Relaxed structures from a DFT study of O2 adsorbed on Ge(100)-(2×1), with one H on each dimer atom

They can include metastable forms and reference structures, such as a clean host or a free molecule. Learned potentials proposed many of the starting structures, and made any amorphous part.

A slab (Ge56H24O2, net moment 2 μB), relaxed in r2SCAN+rVV10 with the first 32 atoms held:
82
Lattice="11.3135 0 0 0 11.3135 0 0 0 28" pbc="T T F"
H 3.677 0.849 5.007
H 9.331 0.846 5
H 4.808 1.98 5.007
H 10.467 1.982 5
H 0.846 3.674 5
H 6.505 3.677 5.007
H 1.982 4.811 5
H 7.637 4.808 5.007
H 3.674 6.503 5
H 9.334 6.505 5.007
H 4.811 7.639 5
H 10.465 7.637 5.007
H 0.849 9.334 5.007
H 6.503 9.331 5
H 1.98 10.465 5.007
H 7.639 10.467 5
Ge 2.828 0 5.937
Ge 8.485 0 5.937
Ge 0 2.828 5.937
Ge 5.657 2.828 5.937
Ge 2.828 5.657 5.937
Ge 8.485 5.657 5.937
Ge 0 8.485 5.937
Ge 5.657 8.485 5.937
Ge 1.414 1.414 7.352
Ge 7.071 1.414 7.352
Ge 4.243 4.243 7.352
Ge 9.899 4.243 7.352
Ge 1.414 7.071 7.352
Ge 7.071 7.071 7.352
Ge 4.243 9.899 7.352
Ge 9.899 9.899 7.352
Ge 11.291 0.022 8.758
Ge 8.508 2.806 8.758
Ge 2.807 2.851 8.758
Ge 0.023 5.634 8.758
Ge 5.635 5.679 8.759
Ge 2.851 8.462 8.758
Ge 8.463 8.507 8.758
Ge 5.679 11.291 8.758
Ge 4.243 1.414 10.082
Ge 7.072 4.242 10.083
Ge 9.9 7.071 10.083
Ge 1.415 9.899 10.083
Ge 9.9 1.415 10.254
Ge 1.417 4.244 10.256
Ge 4.241 7.069 10.256
Ge 7.07 9.898 10.254
Ge 2.829 0 11.444
Ge 5.659 2.827 11.444
Ge 8.486 5.656 11.444
Ge 0 8.486 11.444
Ge 8.485 0 11.712
Ge 0.002 2.83 11.713
Ge 2.829 5.656 11.721
Ge 5.656 8.483 11.714
Ge 1.498 1.332 13.001
Ge 6.99 1.496 13.001
Ge 4.33 4.156 13.006
Ge 9.819 4.326 13.002
Ge 7.153 6.987 13.001
Ge 1.329 7.156 13.006
Ge 9.981 9.818 13
Ge 4.159 9.98 13.002
Ge 5.128 0.528 14.259
Ge 3.363 2.291 14.261
Ge 7.958 3.357 14.259
Ge 6.195 5.122 14.262
Ge 10.777 6.192 14.263
Ge 9.014 7.956 14.258
Ge 2.293 9.022 14.263
Ge 0.529 10.786 14.258
O 2.832 5.667 15.602
H 5.506 0.151 15.703
H 2.983 2.659 15.705
H 8.334 2.979 15.702
H 5.827 5.502 15.706
H 11.14 5.821 15.711
H 8.636 8.334 15.701
H 2.664 8.661 15.712
H 0.151 11.164 15.701
O 2.769 5.657 16.808

A slab (Ge56H24O2, net moment 2 μB), relaxed in r2SCAN+rVV10 with the first 32 atoms held:
82
Lattice="11.3135 0 0 0 11.3135 0 0 0 28" pbc="T T F"
H 3.677 0.849 5.007
H 9.331 0.846 5
H 4.808 1.98 5.007
H 10.467 1.982 5
H 0.846 3.674 5
H 6.505 3.677 5.007
H 1.982 4.811 5
H 7.637 4.808 5.007
H 3.674 6.503 5
H 9.334 6.505 5.007
H 4.811 7.639 5
H 10.465 7.637 5.007
H 0.849 9.334 5.007
H 6.503 9.331 5
H 1.98 10.465 5.007
H 7.639 10.467 5
Ge 2.828 0 5.937
Ge 8.485 0 5.937
Ge 0 2.828 5.937
Ge 5.657 2.828 5.937
Ge 2.828 5.657 5.937
Ge 8.485 5.657 5.937
Ge 0 8.485 5.937
Ge 5.657 8.485 5.937
Ge 1.414 1.414 7.352
Ge 7.071 1.414 7.352
Ge 4.243 4.243 7.352
Ge 9.899 4.243 7.352
Ge 1.414 7.071 7.352
Ge 7.071 7.071 7.352
Ge 4.243 9.899 7.352
Ge 9.899 9.899 7.352
Ge 11.291 0.022 8.758
Ge 8.507 2.806 8.758
Ge 2.806 2.851 8.758
Ge 0.023 5.635 8.758
Ge 5.634 5.679 8.758
Ge 2.85 8.462 8.758
Ge 8.463 8.507 8.758
Ge 5.679 11.291 8.758
Ge 4.243 1.415 10.082
Ge 7.071 4.242 10.083
Ge 9.9 7.071 10.082
Ge 1.414 9.899 10.082
Ge 9.9 1.415 10.254
Ge 1.416 4.245 10.255
Ge 4.24 7.069 10.255
Ge 7.07 9.899 10.254
Ge 2.828 0 11.443
Ge 5.657 2.828 11.444
Ge 8.485 5.657 11.443
Ge -0.001 8.486 11.444
Ge 8.485 0 11.711
Ge 0.002 2.83 11.713
Ge 2.828 5.657 11.721
Ge 5.655 8.483 11.712
Ge 1.498 1.333 13
Ge 6.99 1.496 13
Ge 4.328 4.157 13.008
Ge 9.818 4.327 13
Ge 7.153 6.987 13
Ge 1.328 7.157 13.007
Ge 9.981 9.818 13
Ge 4.159 9.981 13
Ge 5.129 0.526 14.258
Ge 3.364 2.29 14.263
Ge 7.958 3.357 14.258
Ge 6.195 5.122 14.262
Ge 10.775 6.192 14.262
Ge 9.012 7.957 14.258
Ge 2.294 9.023 14.262
Ge 0.529 10.786 14.258
O 2.812 5.638 15.593
H 5.507 0.148 15.7
H 2.988 2.652 15.709
H 8.336 2.979 15.7
H 5.832 5.498 15.708
H 11.139 5.816 15.708
H 8.634 8.335 15.7
H 2.67 8.658 15.707
H 0.151 11.164 15.701
O 2.912 5.728 16.793

A slab (Ge56H24O2), relaxed in r2SCAN+rVV10 with the first 32 atoms held:
82
Lattice="11.3135 0 0 0 11.3135 0 0 0 28" pbc="T T F"
H 3.677 0.849 5.007
H 9.331 0.846 5
H 4.808 1.98 5.007
H 10.467 1.982 5
H 0.846 3.674 5
H 6.505 3.677 5.007
H 1.982 4.811 5
H 7.637 4.808 5.007
H 3.674 6.503 5
H 9.334 6.505 5.007
H 4.811 7.639 5
H 10.465 7.637 5.007
H 0.849 9.334 5.007
H 6.503 9.331 5
H 1.98 10.465 5.007
H 7.639 10.467 5
Ge 2.828 0 5.937
Ge 8.485 0 5.937
Ge 0 2.828 5.937
Ge 5.657 2.828 5.937
Ge 2.828 5.657 5.937
Ge 8.485 5.657 5.937
Ge 0 8.485 5.937
Ge 5.657 8.485 5.937
Ge 1.414 1.414 7.352
Ge 7.071 1.414 7.352
Ge 4.243 4.243 7.352
Ge 9.899 4.243 7.352
Ge 1.414 7.071 7.352
Ge 7.071 7.071 7.352
Ge 4.243 9.899 7.352
Ge 9.899 9.899 7.352
Ge 5.634 0.011 8.766
Ge 11.285 0.03 8.756
Ge 2.854 2.815 8.76
Ge 8.515 2.793 8.756
Ge -0.001 5.674 8.75
Ge 5.631 5.684 8.76
Ge 2.857 8.459 8.761
Ge 8.484 8.468 8.756
Ge 7.071 4.232 10.07
Ge 1.447 4.268 10.118
Ge 1.419 9.909 10.072
Ge 7.025 9.861 10.133
Ge 4.244 1.417 10.231
Ge 9.906 7.074 10.184
Ge 9.898 1.409 10.264
Ge 4.25 7.075 10.265
Ge 8.487 5.558 11.501
Ge 0.026 8.568 11.516
Ge 0.095 2.902 11.578
Ge 5.726 2.889 11.564
Ge 2.79 5.631 11.639
Ge 8.392 11.226 11.583
Ge 2.766 11.257 11.558
Ge 5.692 8.503 11.683
Ge 1.423 1.409 13.008
Ge 7.061 1.41 13.013
Ge 4.251 4.206 13.03
Ge 9.915 4.232 13.001
Ge 7.208 7.011 12.959
Ge 1.331 7.104 12.963
Ge 9.898 9.897 13.006
Ge 4.2 9.938 13.051
Ge 10.797 0.518 14.244
Ge 9.002 2.306 14.242
Ge 5.136 0.533 14.281
Ge 3.339 2.296 14.278
Ge 5.656 5.736 14.333
Ge 10.794 6.162 14.253
Ge 9.044 7.959 14.262
Ge 2.689 8.535 14.38
O 4.931 7.369 14.706
H 1.808 9.318 15.376
O 3.667 7.431 15.462
H 5.487 0.183 15.736
H 11.134 0.174 15.706
H 2.987 2.667 15.728
H 8.67 2.659 15.703
H 6.156 5.125 15.657
H 11.198 5.819 15.696
H 8.632 8.288 15.705

A slab (Ge56H24), relaxed in r2SCAN+rVV10 with the first 32 atoms held:
80
Lattice="11.3135 0 0 0 11.3135 0 0 0 28" pbc="T T F"
H 3.677 0.849 5.007
H 9.331 0.846 5
H 4.808 1.98 5.007
H 10.467 1.982 5
H 0.846 3.674 5
H 6.505 3.677 5.007
H 1.982 4.811 5
H 7.637 4.808 5.007
H 3.674 6.503 5
H 9.334 6.505 5.007
H 4.811 7.639 5
H 10.465 7.637 5.007
H 0.849 9.334 5.007
H 6.503 9.331 5
H 1.98 10.465 5.007
H 7.639 10.467 5
Ge 2.828 0 5.937
Ge 8.485 0 5.937
Ge 0 2.828 5.937
Ge 5.657 2.828 5.937
Ge 2.828 5.657 5.937
Ge 8.485 5.657 5.937
Ge 0 8.485 5.937
Ge 5.657 8.485 5.937
Ge 1.414 1.414 7.352
Ge 7.071 1.414 7.352
Ge 4.243 4.243 7.352
Ge 9.899 4.243 7.352
Ge 1.414 7.071 7.352
Ge 7.071 7.071 7.352
Ge 4.243 9.899 7.352
Ge 9.899 9.899 7.352
Ge 5.625 0.032 8.758
Ge 11.282 0.031 8.759
Ge 2.855 2.802 8.759
Ge 8.512 2.801 8.758
Ge 5.626 5.688 8.759
Ge 11.282 5.688 8.758
Ge 2.856 8.457 8.758
Ge 8.512 8.458 8.759
Ge 1.411 4.245 10.071
Ge 7.069 4.245 10.071
Ge 1.412 9.901 10.07
Ge 7.067 9.902 10.071
Ge 4.24 1.417 10.261
Ge 9.896 1.417 10.262
Ge 4.24 7.073 10.262
Ge 9.896 7.073 10.262
Ge 0.076 2.912 11.577
Ge 5.732 2.912 11.578
Ge 2.744 5.581 11.577
Ge 8.401 5.581 11.578
Ge 0.075 8.569 11.576
Ge 5.732 8.569 11.578
Ge 2.744 11.238 11.576
Ge 8.401 11.237 11.577
Ge 1.409 1.418 13.012
Ge 7.066 1.418 13.012
Ge 4.237 4.247 13.012
Ge 9.895 4.246 13.013
Ge 1.408 7.075 13.012
Ge 7.065 7.075 13.012
Ge 4.237 9.904 13.012
Ge 9.895 9.903 13.012
Ge 5.131 0.526 14.258
Ge 10.788 0.524 14.257
Ge 3.342 2.314 14.257
Ge 8.999 2.313 14.257
Ge 5.132 6.181 14.256
Ge 10.787 6.182 14.258
Ge 3.343 7.969 14.258
Ge 8.998 7.97 14.257
H 5.472 0.183 15.72
H 11.13 0.181 15.719
H 2.999 2.656 15.719
H 8.658 2.654 15.719
H 5.472 5.839 15.718
H 11.129 5.84 15.72
H 3.001 8.31 15.721
H 8.656 8.313 15.719
